Relaxed surfaces of ZnV7O17 (P-1)

Miller indices refer to the conventional cell with roughly a = 8.2 Å, b = 10.3 Å, c = 10.9 Å, alpha = 59.4°, beta = 68.0°, gamma = 90.2°. A slab's termination, or an adsorbate's site, needn't be the most stable one. Unless it was free, the lattice is the bulk crystal's, which may come from another functional.

A (001) slab (34 O, 14 V and 2 Zn atoms, net moment 6 μB), relaxed in r2SCAN+U with the first 16 atoms held:
50
Lattice="8.2451 0 0 -0.0312 10.2612 0 0 0 23.3161" pbc="T T F"
V 6.768 0.396 8.673
V 4.066 2.554 8.749
Zn 5.668 5.539 8.663
V 0.118 7.775 8.815
O 2.624 5.759 10.149
O 6.751 0.255 10.255
O 7.612 3.277 10.309
O 4.33 8.67 10.328
O 3.883 2.451 10.491
O 0.601 7.844 10.511
O 1.493 0.605 10.564
O 5.589 5.362 10.67
V 8.095 3.347 12.005
V 1.476 0.464 12.146
V 4.146 8.567 12.071
Zn 2.545 5.582 12.157
O 1.482 0.331 6.035
V 1.479 0.394 7.598
O 6.971 4.293 7.86
O 5.431 9.414 7.927
O 2.817 1.732 8.036
O 1.243 6.807 8.001
O 8.2 1.656 8.063
O 4.097 6.837 8.118
O 2.702 9.263 8.184
O 8.212 9.411 8.155
O 5.53 1.859 8.337
O 4.072 4.266 8.279
O 1.352 4.098 8.407
V 8.105 3.359 8.606
V 2.617 5.566 8.561
V 4.15 8.548 8.58
O 6.878 7.079 8.762
O 1.334 4.044 12.059
V 4.062 2.573 12.24
V 0.108 7.762 12.214
V 5.595 5.555 12.258
O 6.862 7.022 12.413
O 4.141 6.854 12.54
O 2.684 9.264 12.484
O 5.511 1.857 12.635
O 0 1.71 12.664
O 4.116 4.283 12.702
O 6.969 4.313 12.819
O 5.398 9.387 12.782
O 0.013 9.465 12.756
O 2.781 1.708 12.892
O 1.242 6.829 12.959
V 6.766 0.465 13.221
O 6.762 0.528 14.784

A (001) slab with OH added as an adsorbate (1 H, 35 O, 14 V and 2 Zn atoms, net moment 5 μB), relaxed in r2SCAN+U with the first 21 atoms held:
52
Lattice="8.2451 0 0 -0.0312 10.2612 0 0 0 23.3161" pbc="T T F"
O 1.482 0.331 6.033
V 1.479 0.394 7.597
O 6.971 4.293 7.859
O 5.431 9.414 7.926
O 2.817 1.732 8.035
O 1.243 6.807 7.999
O 8.2 1.656 8.062
O 4.097 6.837 8.117
O 2.702 9.263 8.183
O 8.212 9.411 8.154
O 5.53 1.859 8.336
O 4.072 4.266 8.278
O 1.352 4.098 8.406
V 8.105 3.359 8.605
V 2.617 5.566 8.56
V 4.15 8.548 8.578
V 6.768 0.396 8.672
V 4.066 2.554 8.747
Zn 5.668 5.539 8.661
O 6.878 7.079 8.76
V 0.118 7.775 8.813
O 2.601 5.745 10.167
O 6.75 0.263 10.253
O 7.664 3.28 10.314
O 4.312 8.67 10.324
O 3.884 2.476 10.49
O 0.626 7.876 10.501
O 1.482 0.634 10.586
O 5.599 5.362 10.726
V 8.085 3.344 12.013
O 1.3 4.064 12.127
V 4.126 8.585 12.065
V 1.469 0.483 12.164
V 4.059 2.584 12.232
Zn 2.531 5.601 12.189
O 6.817 7.074 12.179
V 0.087 7.795 12.175
V 5.592 5.617 12.392
O 4.089 6.869 12.442
O 2.657 9.27 12.478
O 5.52 1.886 12.638
O 4.084 4.289 12.638
O 8.231 1.722 12.689
O 6.918 4.342 12.745
O 5.375 9.399 12.793
O -0.008 9.481 12.754
O 2.776 1.718 12.89
O 1.156 6.81 12.951
V 6.742 0.474 13.234
O 5.639 5.878 14.217
O 6.741 0.54 14.797
H 6.286 5.448 14.784

A (001) slab with OH added as an adsorbate (1 H, 35 O, 14 V and 2 Zn atoms, net moment 5 μB), relaxed in r2SCAN+U with the first 21 atoms held:
52
Lattice="8.2451 0 0 -0.0312 10.2612 0 0 0 23.3161" pbc="T T F"
O 1.482 0.331 6.033
V 1.479 0.394 7.597
O 6.971 4.293 7.859
O 5.431 9.414 7.926
O 2.817 1.732 8.035
O 1.243 6.807 7.999
O 8.2 1.656 8.062
O 4.097 6.837 8.117
O 2.702 9.263 8.183
O 8.212 9.411 8.154
O 5.53 1.859 8.336
O 4.072 4.266 8.278
O 1.352 4.098 8.406
V 8.105 3.359 8.605
V 2.617 5.566 8.56
V 4.15 8.548 8.578
V 6.768 0.396 8.672
V 4.066 2.554 8.747
Zn 5.668 5.539 8.661
O 6.878 7.079 8.76
V 0.118 7.775 8.813
O 2.594 5.747 10.164
O 6.743 0.262 10.256
O 7.653 3.273 10.3
O 4.307 8.686 10.339
O 3.907 2.445 10.505
O 0.662 7.894 10.486
O 1.48 0.635 10.579
O 5.552 5.351 10.675
V 8.111 3.337 11.996
O 1.359 4.012 12.091
O 6.843 7.123 12.119
V 4.129 8.573 12.063
V 1.444 0.479 12.155
V 4.064 2.56 12.236
Zn 2.507 5.579 12.194
V 0.097 7.79 12.154
V 5.578 5.606 12.359
O 4.009 6.91 12.421
O 2.682 9.281 12.479
O 8.195 1.672 12.692
O 5.567 1.817 12.674
O 4.044 4.211 12.66
O 7.013 4.305 12.747
O 8.19 9.512 12.746
O 5.447 9.416 12.818
O 2.784 1.695 12.883
O 1.142 6.793 12.954
V 6.705 0.452 13.157
O 5.607 5.9 14.185
O 6.734 0.511 14.713
H 6.262 5.511 14.769

A (001) slab with OH added as an adsorbate (1 H, 35 O, 14 V and 2 Zn atoms, net moment 5 μB), relaxed in r2SCAN+U with the first 21 atoms held:
52
Lattice="8.2451 0 0 -0.0312 10.2612 0 0 0 23.3161" pbc="T T F"
O 1.482 0.331 6.033
V 1.479 0.394 7.597
O 6.971 4.293 7.859
O 5.431 9.414 7.926
O 2.817 1.732 8.035
O 1.243 6.807 7.999
O 8.2 1.656 8.062
O 4.097 6.837 8.117
O 2.702 9.263 8.183
O 8.212 9.411 8.154
O 5.53 1.859 8.336
O 4.072 4.266 8.278
O 1.352 4.098 8.406
V 8.105 3.359 8.605
V 2.617 5.566 8.56
V 4.15 8.548 8.578
V 6.768 0.396 8.672
V 4.066 2.554 8.747
Zn 5.668 5.539 8.661
O 6.878 7.079 8.76
V 0.118 7.775 8.813
O 2.599 5.75 10.162
O 6.761 0.266 10.256
O 7.67 3.257 10.303
O 4.271 8.701 10.333
O 3.861 2.445 10.501
O 0.662 7.896 10.486
O 1.523 0.641 10.692
O 5.582 5.349 10.687
V 8.149 3.326 11.994
O 1.409 3.983 12.073
V 4.082 8.574 12.063
V 4.024 2.567 12.232
Zn 2.54 5.576 12.182
O 6.875 7.13 12.155
V 0.133 7.785 12.168
V 1.487 0.468 12.258
V 5.612 5.613 12.374
O 4.046 6.902 12.423
O 2.559 9.269 12.506
O 4.069 4.213 12.644
O 0.009 1.666 12.706
O 5.456 1.85 12.651
O 7.061 4.297 12.748
O 5.322 9.389 12.794
O 0.014 9.506 12.772
O 2.692 1.627 12.92
O 1.172 6.764 12.947
V 6.737 0.453 13.223
O 5.638 5.853 14.2
O 6.714 0.513 14.783
H 6.272 5.442 14.793

A (001) slab with O added as an adsorbate (35 O, 14 V and 2 Zn atoms, net moment 4 μB), relaxed in r2SCAN+U with the first 21 atoms held:
51
Lattice="8.2451 0 0 -0.0312 10.2612 0 0 0 23.3161" pbc="T T F"
O 1.482 0.331 6.033
V 1.479 0.394 7.597
O 6.971 4.293 7.859
O 5.431 9.414 7.926
O 2.817 1.732 8.035
O 1.243 6.807 7.999
O 8.2 1.656 8.062
O 4.097 6.837 8.117
O 2.702 9.263 8.183
O 8.212 9.411 8.154
O 5.53 1.859 8.336
O 4.072 4.266 8.278
O 1.352 4.098 8.406
V 8.105 3.359 8.605
V 2.617 5.566 8.56
V 4.15 8.548 8.578
V 6.768 0.396 8.672
V 4.066 2.554 8.747
Zn 5.668 5.539 8.661
O 6.878 7.079 8.76
V 0.118 7.775 8.813
O 2.598 5.741 10.166
O 6.748 0.26 10.256
O 7.674 3.295 10.317
O 4.318 8.649 10.342
O 3.908 2.421 10.5
O 0.676 7.899 10.482
O 1.503 0.608 10.579
O 5.529 5.333 10.634
V 8.12 3.339 12.019
O 1.37 3.996 12.115
O 6.892 7.074 12.112
V 4.162 8.55 12.069
V 1.47 0.459 12.155
V 4.085 2.53 12.229
Zn 2.561 5.549 12.196
V 0.135 7.772 12.154
V 5.64 5.562 12.323
O 4.069 6.886 12.456
O 2.716 9.263 12.482
O 4.072 4.182 12.636
O 8.219 1.664 12.682
O 5.596 1.795 12.654
O -0.026 9.494 12.748
O 7.025 4.304 12.814
O 5.483 9.392 12.805
O 2.804 1.675 12.888
O 1.201 6.782 12.929
V 6.733 0.439 13.149
O 5.51 5.906 14.15
O 6.752 0.504 14.703

A (001) slab with O added as an adsorbate (35 O, 14 V and 2 Zn atoms, net moment 6 μB), relaxed in r2SCAN+U with the first 21 atoms held:
51
Lattice="8.2451 0 0 -0.0312 10.2612 0 0 0 23.3161" pbc="T T F"
O 1.482 0.331 6.033
V 1.479 0.394 7.597
O 6.971 4.293 7.859
O 5.431 9.414 7.926
O 2.817 1.732 8.035
O 1.243 6.807 7.999
O 8.2 1.656 8.062
O 4.097 6.837 8.117
O 2.702 9.263 8.183
O 8.212 9.411 8.154
O 5.53 1.859 8.336
O 4.072 4.266 8.278
O 1.352 4.098 8.406
V 8.105 3.359 8.605
V 2.617 5.566 8.56
V 4.15 8.548 8.578
V 6.768 0.396 8.672
V 4.066 2.554 8.747
Zn 5.668 5.539 8.661
O 6.878 7.079 8.76
V 0.118 7.775 8.813
O 2.596 5.728 10.174
O 6.749 0.268 10.254
O 7.706 3.329 10.343
O 4.316 8.627 10.332
O 3.864 2.489 10.489
O 0.641 7.88 10.487
O 1.497 0.596 10.568
O 5.585 5.253 10.622
V 8.121 3.317 12.042
V 1.476 0.441 12.147
O 6.799 7.106 12.128
V 4.141 8.567 12.078
V 4.046 2.57 12.235
O 1.297 4.055 12.249
Zn 2.538 5.61 12.223
V 5.516 5.602 12.237
V 0.073 7.78 12.157
O 2.669 9.243 12.485
O 5.498 1.839 12.613
O 4.098 6.86 12.554
O 0.006 1.685 12.664
O 4.049 4.27 12.674
O 5.374 9.387 12.818
O -0.011 9.467 12.752
O 2.763 1.693 12.877
O 6.837 4.152 12.91
O 1.139 6.783 12.934
V 6.747 0.459 13.227
O 6.529 5.132 13.846
O 6.752 0.548 14.788

A (001) slab with O added as an adsorbate (35 O, 14 V and 2 Zn atoms, net moment 4 μB), relaxed in r2SCAN+U with the first 21 atoms held:
51
Lattice="8.2451 0 0 -0.0312 10.2612 0 0 0 23.3161" pbc="T T F"
O 1.482 0.331 6.033
V 1.479 0.394 7.597
O 6.971 4.293 7.859
O 5.431 9.414 7.926
O 2.817 1.732 8.035
O 1.243 6.807 7.999
O 8.2 1.656 8.062
O 4.097 6.837 8.117
O 2.702 9.263 8.183
O 8.212 9.411 8.154
O 5.53 1.859 8.336
O 4.072 4.266 8.278
O 1.352 4.098 8.406
V 8.105 3.359 8.605
V 2.617 5.566 8.56
V 4.15 8.548 8.578
V 6.768 0.396 8.672
V 4.066 2.554 8.747
Zn 5.668 5.539 8.661
O 6.878 7.079 8.76
V 0.118 7.775 8.813
O 2.621 5.761 10.159
O 6.75 0.253 10.254
O 7.599 3.255 10.292
O 4.289 8.791 10.312
O 1.451 0.634 10.485
O 3.929 2.453 10.488
O 0.719 7.868 10.476
O 5.511 5.298 10.884
O 1.546 3.82 11.751
V 0.034 3.28 11.908
V 4.036 8.655 12.031
V 1.436 0.437 12.067
Zn 2.82 5.453 12.145
V 4.089 2.429 12.241
V 0.454 7.842 12.197
O 4.059 7.058 12.311
O 7.109 7.246 12.285
V 6.183 5.682 12.401
O 2.395 9.058 12.376
O 5.71 1.892 12.643
O 0.046 1.686 12.679
O 2.929 1.353 12.829
O 3.817 3.927 12.85
O 7.459 4.463 12.809
O 5.362 9.496 12.829
O 8.211 9.543 12.762
O 1.366 6.648 12.872
V 6.706 0.444 13.144
O 5.354 5.644 13.759
O 6.736 0.518 14.699

A (001) slab with O2H added as an adsorbate (1 H, 36 O, 14 V and 2 Zn atoms, net moment 5 μB), relaxed in r2SCAN+U with the first 21 atoms held:
53
Lattice="8.2451 0 0 -0.0312 10.2612 0 0 0 23.3161" pbc="T T F"
O 1.482 0.331 6.033
V 1.479 0.394 7.597
O 6.971 4.293 7.859
O 5.431 9.414 7.926
O 2.817 1.732 8.035
O 1.243 6.807 7.999
O 8.2 1.656 8.062
O 4.097 6.837 8.117
O 2.702 9.263 8.183
O 8.212 9.411 8.154
O 5.53 1.859 8.336
O 4.072 4.266 8.278
O 1.352 4.098 8.406
V 8.105 3.359 8.605
V 2.617 5.566 8.56
V 4.15 8.548 8.578
V 6.768 0.396 8.672
V 4.066 2.554 8.747
Zn 5.668 5.539 8.661
O 6.878 7.079 8.76
V 0.118 7.775 8.813
O 2.594 5.721 10.169
O 6.749 0.261 10.254
O 7.674 3.285 10.326
O 4.308 8.66 10.324
O 3.882 2.488 10.496
O 0.651 7.877 10.489
O 1.488 0.61 10.585
O 5.563 5.355 10.683
V 8.06 3.323 12.033
O 6.862 7.001 12.099
V 4.122 8.542 12.064
V 1.467 0.456 12.162
V 4.06 2.561 12.239
O 1.268 4.044 12.172
Zn 2.534 5.555 12.187
V 0.109 7.76 12.164
V 5.608 5.572 12.349
O 4.069 6.826 12.425
O 2.667 9.251 12.49
O 5.509 1.834 12.634
O 8.218 1.694 12.679
O 4.103 4.265 12.682
O -0.007 9.452 12.748
O 6.86 4.305 12.772
O 5.391 9.326 12.796
O 2.768 1.705 12.889
O 1.188 6.791 12.937
V 6.739 0.423 13.223
O 5.69 6.131 14.166
O 6.741 0.472 14.788
O 6.937 6.149 14.805
H 6.75 6.743 15.545

A (001) slab with O2H added as an adsorbate (1 H, 36 O, 14 V and 2 Zn atoms, net moment 5 μB), relaxed in r2SCAN+U with the first 21 atoms held:
53
Lattice="8.2451 0 0 -0.0312 10.2612 0 0 0 23.3161" pbc="T T F"
O 1.482 0.331 6.033
V 1.479 0.394 7.597
O 6.971 4.293 7.859
O 5.431 9.414 7.926
O 2.817 1.732 8.035
O 1.243 6.807 7.999
O 8.2 1.656 8.062
O 4.097 6.837 8.117
O 2.702 9.263 8.183
O 8.212 9.411 8.154
O 5.53 1.859 8.336
O 4.072 4.266 8.278
O 1.352 4.098 8.406
V 8.105 3.359 8.605
V 2.617 5.566 8.56
V 4.15 8.548 8.578
V 6.768 0.396 8.672
V 4.066 2.554 8.747
Zn 5.668 5.539 8.661
O 6.878 7.079 8.76
V 0.118 7.775 8.813
O 2.615 5.746 10.169
O 6.753 0.263 10.253
O 7.695 3.307 10.32
O 4.319 8.628 10.329
O 3.891 2.5 10.497
O 0.589 7.839 10.515
O 1.51 0.601 10.588
O 5.581 5.341 10.64
V 8.119 3.356 12.032
V 4.162 8.562 12.076
V 1.491 0.467 12.169
V 4.076 2.572 12.242
O 1.351 4.061 12.153
Zn 2.569 5.592 12.205
V 0.115 7.768 12.214
V 5.599 5.551 12.255
O 6.868 7.03 12.348
O 4.13 6.858 12.517
O 2.703 9.263 12.499
O 5.529 1.851 12.626
O 0.012 1.709 12.686
O 4.12 4.269 12.704
O 6.974 4.303 12.808
O 5.425 9.379 12.786
O 0.021 9.472 12.772
O 2.798 1.705 12.907
O 1.233 6.833 12.985
V 6.774 0.467 13.225
O 5.618 5.934 14.532
O 6.756 0.537 14.793
O 5.57 4.833 15.271
H 5.609 5.164 16.189

A (001) slab with O2H added as an adsorbate (1 H, 36 O, 14 V and 2 Zn atoms, net moment 5 μB), relaxed in r2SCAN+U with the first 21 atoms held:
53
Lattice="8.2451 0 0 -0.0312 10.2612 0 0 0 23.3161" pbc="T T F"
O 1.482 0.331 6.033
V 1.479 0.394 7.597
O 6.971 4.293 7.859
O 5.431 9.414 7.926
O 2.817 1.732 8.035
O 1.243 6.807 7.999
O 8.2 1.656 8.062
O 4.097 6.837 8.117
O 2.702 9.263 8.183
O 8.212 9.411 8.154
O 5.53 1.859 8.336
O 4.072 4.266 8.278
O 1.352 4.098 8.406
V 8.105 3.359 8.605
V 2.617 5.566 8.56
V 4.15 8.548 8.578
V 6.768 0.396 8.672
V 4.066 2.554 8.747
Zn 5.668 5.539 8.661
O 6.878 7.079 8.76
V 0.118 7.775 8.813
O 2.591 5.724 10.169
O 6.739 0.259 10.253
O 7.648 3.297 10.32
O 4.299 8.626 10.331
O 3.865 2.451 10.485
O 0.699 7.903 10.466
O 1.466 0.61 10.57
O 5.552 5.359 10.747
O 6.813 7.079 11.917
V 8.02 3.319 12.029
V 1.436 0.448 12.147
V 0.07 7.777 12.108
V 4.1 8.528 12.072
V 4.02 2.547 12.228
O 1.224 4.047 12.183
Zn 2.488 5.561 12.187
V 5.583 5.594 12.403
O 4.042 6.811 12.492
O 2.636 9.236 12.47
O 5.468 1.829 12.645
O 4.045 4.248 12.632
O 8.188 1.689 12.662
O 8.199 9.454 12.729
O 6.813 4.257 12.809
O 5.347 9.334 12.81
O 2.724 1.697 12.882
O 1.09 6.764 12.916
V 6.709 0.427 13.221
O 6.165 6.45 14.003
O 5.317 5.512 14.648
O 6.724 0.517 14.784
H 5.939 4.809 14.908

A (001) slab with O2H added as an adsorbate (1 H, 36 O, 14 V and 2 Zn atoms, net moment 5 μB), relaxed in r2SCAN+U with the first 21 atoms held:
53
Lattice="8.2451 0 0 -0.0312 10.2612 0 0 0 23.3161" pbc="T T F"
O 1.482 0.331 6.033
V 1.479 0.394 7.597
O 6.971 4.293 7.859
O 5.431 9.414 7.926
O 2.817 1.732 8.035
O 1.243 6.807 7.999
O 8.2 1.656 8.062
O 4.097 6.837 8.117
O 2.702 9.263 8.183
O 8.212 9.411 8.154
O 5.53 1.859 8.336
O 4.072 4.266 8.278
O 1.352 4.098 8.406
V 8.105 3.359 8.605
V 2.617 5.566 8.56
V 4.15 8.548 8.578
V 6.768 0.396 8.672
V 4.066 2.554 8.747
Zn 5.668 5.539 8.661
O 6.878 7.079 8.76
V 0.118 7.775 8.813
O 2.61 5.741 10.169
O 6.755 0.266 10.254
O 7.683 3.313 10.327
O 4.318 8.642 10.327
O 3.887 2.507 10.496
O 0.605 7.85 10.507
O 1.507 0.614 10.588
O 5.597 5.313 10.635
V 8.113 3.359 12.029
O 1.349 4.039 12.137
V 4.15 8.569 12.073
V 1.492 0.47 12.168
V 4.077 2.582 12.241
Zn 2.558 5.592 12.215
V 5.578 5.57 12.248
V 0.11 7.781 12.2
O 6.852 7.064 12.288
O 4.117 6.858 12.49
O 2.68 9.251 12.488
O 5.546 1.884 12.609
O 0.016 1.726 12.681
O 4.111 4.282 12.706
O 5.399 9.396 12.787
O 0.013 9.483 12.761
O 2.81 1.7 12.902
O 7.001 4.346 12.866
O 1.197 6.807 12.976
V 6.765 0.476 13.214
H 7.071 4.865 14.417
O 5.629 5.967 14.484
O 6.752 0.56 14.776
O 6.627 5.411 15.136

A (001) slab with O2H added as an adsorbate (1 H, 36 O, 14 V and 2 Zn atoms, net moment 7 μB), relaxed in r2SCAN+U with the first 21 atoms held:
53
Lattice="8.2451 0 0 -0.0312 10.2612 0 0 0 23.3161" pbc="T T F"
O 1.482 0.331 6.033
V 1.479 0.394 7.597
O 6.971 4.293 7.859
O 5.431 9.414 7.926
O 2.817 1.732 8.035
O 1.243 6.807 7.999
O 8.2 1.656 8.062
O 4.097 6.837 8.117
O 2.702 9.263 8.183
O 8.212 9.411 8.154
O 5.53 1.859 8.336
O 4.072 4.266 8.278
O 1.352 4.098 8.406
V 8.105 3.359 8.605
V 2.617 5.566 8.56
V 4.15 8.548 8.578
V 6.768 0.396 8.672
V 4.066 2.554 8.747
Zn 5.668 5.539 8.661
O 6.878 7.079 8.76
V 0.118 7.775 8.813
O 2.613 5.74 10.169
O 6.757 0.266 10.254
O 7.686 3.311 10.327
O 4.322 8.633 10.326
O 3.883 2.504 10.494
O 0.595 7.842 10.511
O 1.512 0.598 10.583
O 5.607 5.315 10.643
V 8.122 3.353 12.027
O 1.356 4.039 12.136
V 4.158 8.561 12.074
V 1.498 0.458 12.163
V 4.076 2.574 12.238
Zn 2.566 5.592 12.213
V 0.112 7.77 12.207
V 5.588 5.564 12.256
O 6.858 7.046 12.318
O 4.128 6.851 12.499
O 2.69 9.246 12.491
O 5.541 1.87 12.606
O 0.023 1.719 12.674
O 4.114 4.272 12.702
O 5.407 9.388 12.786
O 0.019 9.473 12.762
O 2.809 1.693 12.9
O 6.996 4.321 12.869
O 1.215 6.808 12.974
V 6.774 0.471 13.214
H 6.959 4.668 14.47
O 5.597 5.874 14.515
O 6.763 0.56 14.776
O 6.498 5.2 15.192

A (001) slab (34 O, 14 V and 2 Zn atoms, net moment 6 μB), relaxed in r2SCAN+U with the first 21 atoms held:
50
Lattice="8.2451 0 0 -0.0312 10.2612 0 0 0 23.3161" pbc="T T F"
O 1.482 0.331 6.033
V 1.479 0.394 7.597
O 6.971 4.293 7.859
O 5.431 9.414 7.926
O 2.817 1.732 8.035
O 1.243 6.807 7.999
O 8.2 1.656 8.062
O 4.097 6.837 8.117
O 2.702 9.263 8.183
O 8.212 9.411 8.154
O 5.53 1.859 8.336
O 4.072 4.266 8.278
O 1.352 4.098 8.406
V 8.105 3.359 8.605
V 2.617 5.566 8.56
V 4.15 8.548 8.578
V 6.768 0.396 8.672
V 4.066 2.554 8.747
Zn 5.668 5.539 8.661
O 6.878 7.079 8.76
V 0.118 7.775 8.813
O 2.622 5.742 10.171
O 6.756 0.264 10.253
O 7.71 3.319 10.329
O 4.318 8.596 10.331
O 3.89 2.512 10.497
O 0.568 7.828 10.521
O 1.529 0.586 10.595
O 5.592 5.316 10.6
V 8.11 3.372 12.051
V 4.179 8.544 12.084
V 1.51 0.461 12.175
V 4.088 2.578 12.242
O 1.338 4.079 12.175
V 5.611 5.537 12.198
Zn 2.589 5.592 12.229
V 0.11 7.76 12.223
O 6.868 7 12.395
O 2.728 9.256 12.507
O 5.541 1.855 12.607
O 4.179 6.834 12.561
O 0.027 1.72 12.677
O 4.147 4.284 12.711
O 6.948 4.317 12.836
O 5.44 9.379 12.759
O 0.034 9.466 12.765
O 2.813 1.712 12.904
O 1.256 6.845 12.972
V 6.79 0.47 13.213
O 6.765 0.535 14.777
